Relaxed structures: amorphous Al42Si30B28 oxide

A learned potential made each cell by melting and quenching, and DFT then relaxed it at 0 K.

A cell of the glass, with its volume free (Al16B10O61Si11), relaxed in r2SCAN+rVV10:
98
Lattice="10.7074 0 0 0 10.7074 0 0 0 10.7074" pbc="T T T"
Al 4.669 3.832 0.075
Si 3.312 6.562 0.083
O 3.932 9.822 0.073
O 4.566 5.608 0.468
Al 6.384 5.923 0.582
O 0.229 3.042 0.922
O 7.163 1.024 1.022
O 9.048 10.078 0.985
Al 0.1 10.193 1.048
O 3.095 1.079 1.051
O 5.159 2.368 1.085
O 3.103 3.497 1.052
B 3.866 10.684 1.119
O 2.992 7.372 1.432
Al 1.464 4.092 1.62
O 8.94 6.857 1.623
B 6.33 2.04 1.717
B 3.607 2.259 1.679
O 0.703 8.69 1.679
O 6.62 9.209 1.652
O 0.893 5.673 1.855
Al 10.638 7.077 1.882
Si 7.765 10.317 1.883
O 6.808 6.073 2.229
O 4.634 10.38 2.224
B 5.391 9.222 2.262
O 0.497 0.262 2.623
B 8.013 6.576 2.586
O 6.76 2.527 2.856
O 4.963 8.117 2.897
Si 3.479 7.445 2.967
O 3.712 2.263 3.07
O 1.556 3.201 3.164
Al 0.277 1.939 3.324
O 9.342 2.463 3.342
Al 0.837 9.253 3.428
O 7.995 10.392 3.466
O 10.489 7.739 3.658
B 2.849 3.024 3.799
O 2.55 8.599 3.77
O 3.474 6.147 3.863
O 8.287 6.796 3.942
Si 7.915 2.646 4.055
B 9.438 7.268 4.488
B 7.818 0.057 4.822
O 0.858 1.635 4.936
O 3.199 3.64 4.914
O 7.653 3.954 4.905
O 7.612 1.372 5.057
O 0.529 9.745 5.235
Al 3.815 5.189 5.301
Al 3.255 8.675 5.46
O 5.519 5.633 5.85
O 9.652 7.324 5.818
O 7.917 9.866 5.834
O 3.359 10.361 5.789
O 4.686 7.862 5.884
Si 0.536 0.541 5.979
Al 6.753 4.334 6.332
O 1.927 7.763 6.306
B 5.547 6.948 6.357
Al 0.234 8.3 6.359
O 5.556 3.112 6.736
O 2.939 5.64 6.755
O 9.9 0.717 6.864
B 2.022 6.524 7.022
Si 3.158 0.148 7.289
O 1.543 0.566 7.333
O 6.424 7.196 7.371
Al 8.7 10.058 7.374
O 10.403 9.209 7.747
O 7.628 4.591 7.801
O 4.199 1.179 7.895
O 0.958 6.442 7.907
Si 5.099 2.505 8.121
O 3.174 9.568 8.267
Al 10.704 0.557 8.595
O 8.263 8.606 8.599
Si 6.785 7.926 8.758
O 8.752 0.304 8.931
O 6.531 2.119 9.002
O 5.742 9.194 8.961
O 4.339 3.481 9.132
O 0.36 2.116 9.175
Al 7.424 3.793 9.255
Al 9.923 8.709 9.398
Si 4.188 9.07 9.405
Si 0.65 6.001 9.452
O 10.459 4.677 9.566
O 3.79 7.522 9.597
Al 7.776 1.282 9.954
O 6.78 7.019 10.049
O 0.26 10.112 10
O 8.72 2.821 10.092
Si 10.366 3.155 10.136
O 10.579 7.265 10.101
O 2.086 5.701 10.181
O 6.52 4.291 10.65

A cell of the glass, with its volume free (Al15B11O61Si11), relaxed in r2SCAN+rVV10:
98
Lattice="10.7878 0 0 0 10.7878 0 0 0 10.7878" pbc="T T T"
O 5.508 0.335 0.094
O 1.648 2.386 0.053
Si 4.848 1.779 0.333
O 7.423 9.668 0.297
O 2.406 10.343 0.412
O 2.915 7.541 0.618
O 5.908 2.876 0.68
Al 7.669 2.87 0.658
O 8.01 1.165 0.802
O 9.57 8.071 0.779
Al 1.934 1.024 1.114
B 8.197 10.721 1.094
O 7.569 4.819 1.301
O 5.227 6.208 1.338
Si 6.783 6.276 1.278
Al 2.244 9.015 1.442
O 3.745 1.673 1.6
O 9.194 3.39 1.78
O 0.358 1.173 1.885
O 1.11 4.12 2.027
B 8.763 4.665 2.001
O 8.999 10.186 2.042
Al 3.84 6.87 2.088
Si 9.945 8.871 2.154
O 0.71 9.175 2.299
Al 0.008 2.849 2.362
O 7.409 7.033 2.595
O 2.738 5.733 2.702
O 9.347 5.652 2.724
O 3.435 8.604 2.72
B 1.671 4.916 2.957
B 8.714 6.854 2.963
O 2.394 0.462 3.225
Si 3.85 1.172 3.211
O 5.207 0.332 3.373
O 9.435 7.939 3.407
O 7.023 1.838 3.489
Al 0.592 0.568 3.588
B 6.521 0.594 3.837
O 6.258 4.333 3.866
O 0.267 2.303 4.039
O 4.817 7.149 4.003
O 3.849 2.42 4.251
O 1.225 4.901 4.274
Si 3.679 8.316 4.338
Si 7.221 3.163 4.437
O 7.197 10.448 4.509
O 10.102 10.559 4.531
O 8.748 3.572 4.58
Al 5.472 5.646 4.704
O 2.383 7.582 4.923
O 3.83 4.937 5.169
Al 2.25 5.913 5.223
O 3.93 9.599 5.304
Al 8.588 9.746 5.272
Al 10.232 3.122 5.399
Si 3.61 3.374 5.502
O 6.722 2.575 5.882
O 1.509 10.551 5.949
O 6.325 5.791 6.137
O 8.112 8.209 6.062
Al 10.665 0.284 6.254
O 2.282 3.139 6.391
O 10.578 4.578 6.408
O 10.444 1.925 6.629
Si 2.907 10.033 6.552
O 4.623 2.957 6.821
O 9.418 10.052 6.873
B 6.04 2.797 6.99
O 2.057 5.941 7.039
Al 7.175 6.982 6.951
O 0.262 7.869 7.289
O 3.492 0.491 7.422
O 2.774 8.672 7.447
Al 9.394 8.331 7.458
O 8.391 3.945 7.633
Al 1.226 4.351 7.602
O 8.786 6.453 7.635
Si 9.587 5.035 7.696
Si 1.713 7.463 7.739
Al 3.305 2.152 7.787
O 6.169 7.682 8.176
O 6.467 2.767 8.268
B 7.723 3.31 8.634
O 2.273 3.327 8.724
O 10.783 4.919 8.768
B 5.297 7.854 9.148
O 8.829 8.655 9.089
O 4.208 7.043 9.407
O 1.853 7.219 9.351
O 3.843 2.159 9.824
B 2.506 2.715 9.936
O 8.185 3.281 9.868
B 3.015 7.276 10.043
O 5.388 8.971 9.997
Si 8.357 8.257 10.506
B 6.052 9.937 10.597
O 7.331 7.03 10.733

A cell of the glass, with its volume free (Al16B10O61Si11), relaxed in r2SCAN+rVV10:
98
Lattice="10.7958 0 0 0 10.7958 0 0 0 10.7958" pbc="T T T"
Al 5.221 2.786 0.042
B 2.525 6.902 0.02
O 3.501 7.826 0.05
Si 2.49 1.083 0.402
Si 10.642 2.526 0.544
O 9.791 9.946 0.476
O 2.705 5.549 0.686
Si 9.43 8.377 0.735
O 5.425 9.481 0.709
O 0.974 1.363 0.768
O 5.938 1.368 0.936
B 7.179 0.835 1.044
O 5.586 4.175 1
O 8.048 8.044 1.591
O 3.238 0.643 1.743
O 9.968 2.906 1.942
O 10.233 7.568 1.924
O 7.937 0.662 2.078
B 2.494 5.476 2.134
B 8.913 7.302 2.442
O 2.283 4.316 2.732
O 2.422 6.727 2.694
O 3.311 9.17 2.986
Si 3.23 10.755 3.236
O 8.573 6.449 3.387
Si 9.977 2.711 3.527
Al 8.341 0.138 3.635
Si 3.243 7.713 3.672
O 8.955 9.377 3.928
O 4.61 0.532 3.957
O 9.75 1.127 3.97
O 4.698 7.144 4.002
O 0.719 2.627 4.144
O 1.99 0.29 4.188
O 8.942 3.679 4.202
O 6.163 9.498 4.241
B 5.794 10.78 4.277
Al 1.66 4.119 4.442
Al 9.315 5.356 4.508
O 0.29 5.253 4.574
O 6.939 0.81 4.677
Al 0.534 0.883 4.889
O 10.635 7.657 5.134
O 2.436 7.884 5.111
Al 5.554 8.141 5.079
O 2.669 5.297 5.319
Si 9.666 8.868 5.264
Al 1.178 6.575 5.37
O 10.461 10.204 5.865
B 7.162 0.789 6.125
O 8.686 5.758 6.06
O 6.323 6.987 6.252
O 8.45 8.47 6.323
O 1.792 3.415 6.426
O 4.511 8.827 6.367
O 8.361 1.154 6.548
O 0.376 1.542 6.649
Si 7.984 6.966 6.751
O 6.135 0.33 6.858
B 5.44 6.082 6.904
Al 3.007 7.887 6.875
Al 2.869 4.796 7.042
Al 9.815 0.467 7.154
B 1.333 2.401 7.203
O 5.996 4.904 7.249
O 4.129 6.347 7.184
O 1.574 6.714 7.159
Al 4.989 10.044 7.499
O 4.207 3.412 7.65
O 3.52 0.244 7.795
B 5.358 4.048 8.114
O 2.53 8.976 8.247
O 7.809 6.834 8.324
O 1.873 2.14 8.418
Al 3.625 1.903 8.506
O 10.14 5.647 8.684
Al 0.963 6.168 8.724
B 2.784 10.201 8.706
O 9.581 10.608 8.706
O 2.279 4.889 8.799
O 5.288 9.365 9.128
O 5.741 3.957 9.399
Si 8.875 6.28 9.445
O 5.033 1.424 9.496
O 2.617 10.767 9.987
O 9.404 7.684 10.095
Si 9.192 0.2 10.192
O 1.387 7.031 10.159
O 5.806 6.88 10.347
Al 5.689 10.773 10.332
O 9.53 1.765 10.441
Al 2.194 4.132 10.392
O 7.528 0.232 10.523
O 8.092 5.319 10.457
Si 5.043 8.258 10.533
O 3.212 2.598 10.691
O 0.557 3.787 10.695
Al 6.377 5.264 10.711

A cell of the glass, with its volume free (Al15B11O61Si11), relaxed in r2SCAN+rVV10:
98
Lattice="10.489 0 0 0 10.489 0 0 0 10.489" pbc="T T T"
O 9.438 8.851 -0.001
O 3.491 7.198 0.182
Al 1.809 7.49 0.261
Al 9.937 2.212 0.413
B 0.431 4.832 0.521
Si 4.949 6.711 0.547
O 1.841 9.355 0.674
O 7.421 4.142 0.842
O 7.078 10.374 0.875
O 4.865 5.29 1.438
O 5.858 7.737 1.423
B 9.485 8.583 1.371
O 2.481 2.961 1.828
O 8.822 7.509 1.822
O 0.488 4.746 1.869
O 1.238 7.193 1.904
O 9.348 2.132 2.057
Al 3.661 4.168 2.137
Al 6.384 4.397 2.165
O 10.186 9.441 2.197
Si 1.285 9.787 2.174
O 1.468 0.902 2.319
Al 7.241 7.438 2.422
Al 6.346 10.091 2.42
B 2.331 1.899 2.648
O 5.064 3.241 2.673
Si 1.163 5.9 2.819
O 4.697 10.094 2.916
O 6.921 5.851 3.113
O 2.774 5.386 3.175
O 7.077 1.034 3.335
Si 8.435 2.142 3.332
O 2.195 9.18 3.361
O 7.348 3.403 3.525
O 7.131 8.868 3.492
O 3.033 1.875 3.862
Al 5.914 2.33 3.862
Si 3.717 9.256 3.913
O 0.426 5.944 4.236
O 4.198 7.767 4.266
B 6.534 5.644 4.449
Al 3.78 6.131 4.545
O 9.161 1.987 4.725
O 5.271 5.238 4.69
Al 7.617 9.352 5.101
Si 3.591 1.283 5.258
O 3.669 10.164 5.292
O 5.168 1.877 5.384
O 7.464 5.945 5.389
O 9.295 9.535 5.46
Al 0.993 5.242 5.692
O 0.685 3.523 5.863
O 2.712 5.686 5.859
Al 9.479 2.636 6.277
O 7.229 8.078 6.309
O 6.848 10.434 6.285
O 2.682 1.834 6.436
B 7.094 6.728 6.464
O 0.757 8.889 6.604
B 9.94 9.206 6.563
O 7.639 2.654 6.933
Al 6.264 1.434 7.043
Si 1.368 2.503 7.03
O 0.052 1.612 7.246
B 2.511 6.144 7.297
O 0.941 5.845 7.361
O 2.839 7.524 7.422
O 9.266 4.119 7.562
O 6.596 6.176 7.576
Al 7.272 9.35 7.743
Si 1.827 8.693 7.808
O 9.185 9.04 7.843
B 8.005 3.64 7.857
O 4.897 1.804 8.015
O 3.226 5.348 8.212
O 1.829 3.406 8.305
O 2.341 10.05 8.401
O 7.07 0.401 8.668
B 2.985 4.127 8.695
Al 10.367 5.204 8.697
B 6.333 6.905 8.744
O 9.235 6.558 8.93
O 6.621 8.22 8.864
O 7.315 3.947 8.966
O 0.903 8.052 9.096
Si 9.714 8.058 9.129
Si 4.424 2.057 9.535
O 3.833 3.587 9.62
O 5.759 6.199 9.737
Al 1.954 0.259 9.97
Si 7.028 0.951 10.191
O 0.493 1.124 10.173
O 8.231 2.142 10.207
B 7.57 3.474 10.213
O 10.192 3.93 10.242
O 1.013 5.777 10.194
O 3.443 1.06 10.259
O 5.809 2.005 10.429

A cell of the glass, with its volume free (Al16B10O63Si12), relaxed in r2SCAN+rVV10:
101
Lattice="10.8871 0 0 0 10.8871 0 0 0 10.8871" pbc="T T T"
O 3.272 0.425 0.001
O 4.656 2.664 0.068
O 0.555 10.288 0.167
O 7.005 7.597 0.307
Al 6.259 3.122 0.381
O 0.422 3.941 0.381
O 9.957 1.467 0.482
O 6.809 10.317 0.529
B 1.35 4.853 0.61
Si 8.496 7.124 0.686
Al 8.303 0.665 0.763
Si 3.955 1.528 0.94
Al 10.367 9.232 1.077
B 5.596 10.367 1.228
O 4.9 9.184 1.278
O 1.101 5.977 1.38
Si 4.177 7.759 1.415
O 5.129 0.645 1.738
O 9.185 10.266 1.835
O 2.912 2.18 1.952
O 6.529 3.544 2.004
O 2.781 7.94 2.232
O 5.008 6.727 2.338
O 8.887 7.117 2.25
O 0.24 8.277 2.304
Si 1.407 7.15 2.415
O 8.008 1.411 2.545
B 2.216 2.334 3.114
Si 7.227 2.741 3.184
Al 8.787 0.093 3.403
O 2.154 3.642 3.62
O 1.628 1.29 3.715
Al 9.988 7.351 3.66
Si 4.846 6.471 3.928
O 0.959 6.624 3.905
O 8.227 3.713 3.974
O 6.256 2.054 4.297
O 3.407 5.682 4.266
O 4.407 3.486 4.351
B 3.188 4.135 4.456
O 6.167 5.791 4.475
O 8.104 9.837 4.538
O 10.053 0.357 4.723
Al 7.745 5.192 4.687
O 4.54 7.89 4.715
O 9.186 6.221 4.798
B 5.148 2.526 4.945
O 10.354 8.547 4.892
Al 0.822 0.986 5.211
Al 1.854 6.055 5.359
Si 9.501 9.775 5.401
O 2.523 4.322 5.856
O 0.394 4.912 5.928
B 1.208 3.759 5.953
O 0.806 2.521 6.063
O 4.824 2.032 6.167
O 1.247 10.53 6.187
Si 4.842 8.012 6.299
Al 9.733 5.6 6.382
O 8.067 4.945 6.527
O 6.388 8.097 6.642
O 1.619 7.417 6.669
O 6.446 10.822 6.805
O 3.873 9.238 6.932
O 4.187 6.692 7.016
O 9.114 9.667 6.989
Al 1.818 9.297 7.151
Al 7.333 9.434 7.198
Si 5.722 1.275 7.287
O 5.875 5.088 7.316
B 7.181 5.311 7.53
B 4.754 5.709 7.781
O 10.265 6.365 7.835
O 6.794 2.266 7.926
Si 0.736 7.135 8.09
O 4.548 0.709 8.305
O 0.32 8.703 8.386
Si 4.16 10.049 8.418
O 7.711 5.899 8.654
O 2.528 9.959 8.745
O 7.743 8.99 8.877
O 4.2 5.365 8.961
Al 9.509 9.193 8.957
O 9.441 3.194 9.088
Al 7.828 2.673 9.208
O 1.798 6.595 9.172
O 5.126 9.166 9.302
O 0.636 1.285 9.65
O 9.429 10.728 9.83
B 7.778 5.27 9.874
O 6.97 4.159 10.001
Si 3.107 5.998 9.965
Al 1.865 0.078 10.062
Al 6.601 8.949 10.211
Al 10.597 2.764 10.274
B 10.522 0.49 10.462
O 7.393 1.85 10.709
O 3.813 7.166 10.842
O 9.575 8.177 10.754
O 2.582 4.792 10.875
O 8.611 5.656 10.874

A cell of the glass, with its volume free (Al16B10O61Si11), relaxed in r2SCAN+rVV10:
98
Lattice="10.7198 0 0 0 10.7198 0 0 0 10.7198" pbc="T T T"
B 7.531 0.721 0.704
O 4.545 3.293 0.813
B 2.294 1.319 1.018
O 7.534 7.269 1.032
O 6.48 10.658 1.023
O 10.066 3.749 1.087
B 2.111 6.599 1.29
O 7.084 3.369 1.399
O 1.73 2.401 1.538
Al 2.983 9.293 1.529
O 1.974 0.079 1.638
O 8.494 1.111 1.626
Al 8.69 2.902 1.847
O 1.861 5.369 1.76
Al 0.975 3.907 1.933
O 2.75 7.634 1.928
Si 5.592 3.318 2.001
Al 5.763 10.591 2.58
O 4.189 9.734 2.756
O 5.331 1.878 2.883
O 5.366 4.478 3.07
Al 1.142 0.243 3.241
O 10.361 6.877 3.181
O 6.354 9.018 3.324
O 0.689 9.3 3.28
O 8.786 9.278 3.27
B 7.587 8.475 3.438
O 10.35 1.117 3.487
O 8.694 3.011 3.591
O 0.375 3.983 3.591
Al 8.717 0.407 3.714
Si 10.23 8.36 3.728
O 6.917 0.613 3.796
B 6.237 1.801 4.006
O 4.88 6.808 4.048
O 7.767 7.289 3.953
Al 4.723 8.493 4.012
Al 0.013 5.569 4.299
Si 5.134 5.294 4.435
O 2.26 0.692 4.454
Al 10.334 2.651 4.521
O 6.432 2.683 4.945
Al 7.865 3.761 5.006
O 9.152 5.229 5.144
O 1.41 5.943 5.211
O 3.886 4.721 5.279
O 6.622 5.177 5.277
Al 7.899 6.406 5.364
O 10.068 8.289 5.358
O 8.786 0.307 5.529
B 1.682 1.137 5.604
O 0.859 2.217 5.649
O 4.349 8.917 5.657
O 9.038 2.834 6.006
Si 2.636 5.428 6.088
B 9.434 8.447 6.519
Si 8.828 1.377 6.728
O 8.227 7.641 6.695
O 1.784 0.4 6.783
O 3.274 6.715 6.846
Si 4.247 7.975 6.958
O 2.108 4.34 7.149
O 5.771 7.362 7.255
O 9.804 9.205 7.544
O 7.465 1.551 7.693
O 10.023 1.182 7.794
Si 7.079 7.999 7.93
Si 0.894 0.923 8.038
O 7.017 9.558 8.157
O 3.798 8.759 8.323
O 1.571 2.222 8.698
Si 1.986 3.797 8.652
Al 6.555 0.361 8.774
O 0.566 7.629 8.835
Si 10.597 9.107 8.97
Al 7.51 2.752 9.145
O 0.873 10.375 9.095
O 4.895 0.423 9.247
O 5.859 3.159 9.175
O 7.575 7.163 9.23
O 8.703 3.904 9.339
O 3.394 4.066 9.364
O 0.844 4.593 9.456
B 4.193 8.739 9.613
B 0.63 6.844 9.964
B 3.892 0.302 10.107
O 7.573 1.158 10.092
Si 4.824 3.998 10.072
Al 10.018 4.525 10.191
O 5.17 8.092 10.2
O 9.576 9.027 10.219
O 5.441 5.423 10.432
O 10.092 6.332 10.472
O 3.506 9.676 10.512
Al 6.284 6.861 10.618
Al 8.772 7.541 10.605
O 3.195 1.293 10.706
O 1.738 6.956 10.707
